Relaxed structures: F-43m InP(110) on P63/mmc BN(0001)

3 cells of InP(110) on 14 of BN(0001), with [1-10] along [1-100]; the film is strained by +4.1% and −0.8% in the plane and −0.6% along its normal. The learned potential PET-MAD placed the film on the substrate, for up to three pairs of terminations. DFT then relaxed up to 6 Å on each side of the interface, with the rest of the substrate held and the rest of the film rigid, and the same atoms of each slab alone.

The strained slab of F-43m InP(110) alone (33 In and 33 P atoms), relaxed in r2SCAN+rVV10:
66
Lattice="0 4.3341 0 -17.516 0 0 0 0 34.56" pbc="T T F"
P -13.806 1.947 6.727
P -7.967 1.948 6.727
P -2.128 1.948 6.728
In -12.627 4.114 7.365
In -6.789 4.115 7.364
In -0.95 4.115 7.365
In -15.132 1.947 8.924
In -9.293 1.946 8.924
In -3.455 1.946 8.924
P -16.545 4.114 9.014
P -10.707 4.113 9.014
P -4.868 4.113 9.014
P -13.652 1.946 11.051
P -7.813 1.946 11.051
P -1.975 1.946 11.051
In -12.225 4.113 11.097
In -6.387 4.113 11.097
In -0.548 4.113 11.097
In -15.127 1.944 13.142
In -9.288 1.944 13.142
In -3.45 1.944 13.142
P -16.544 4.111 13.141
P -10.705 4.111 13.141
P -4.867 4.111 13.141
P -13.625 1.944 15.21
P -7.786 1.944 15.21
P -1.947 1.944 15.21
In -12.207 4.111 15.211
In -6.369 4.111 15.211
In -0.53 4.111 15.211
In -15.127 1.944 17.28
In -9.288 1.944 17.28
In -3.45 1.944 17.28
P -16.544 4.111 17.28
P -10.705 4.111 17.28
P -4.867 4.111 17.28
P -13.625 1.944 19.349
P -7.786 1.944 19.349
P -1.947 1.944 19.349
In -12.207 4.111 19.35
In -6.369 4.111 19.35
In -0.53 4.111 19.35
In -15.127 1.944 21.419
In -9.288 1.944 21.419
In -3.45 1.944 21.419
P -16.544 4.111 21.418
P -10.705 4.111 21.418
P -4.867 4.111 21.418
P -13.652 1.947 23.509
P -7.813 1.947 23.509
P -1.975 1.947 23.509
In -12.225 4.115 23.456
In -6.386 4.115 23.456
In -0.547 4.115 23.456
P -16.546 4.115 25.545
P -10.707 4.115 25.545
P -4.868 4.115 25.545
In -15.143 1.949 25.622
In -9.304 1.949 25.622
In -3.465 1.949 25.622
In -12.62 4.119 27.194
In -6.782 4.119 27.194
In -0.943 4.119 27.194
P -13.803 1.949 27.818
P -7.964 1.949 27.818
P -2.126 1.949 27.818
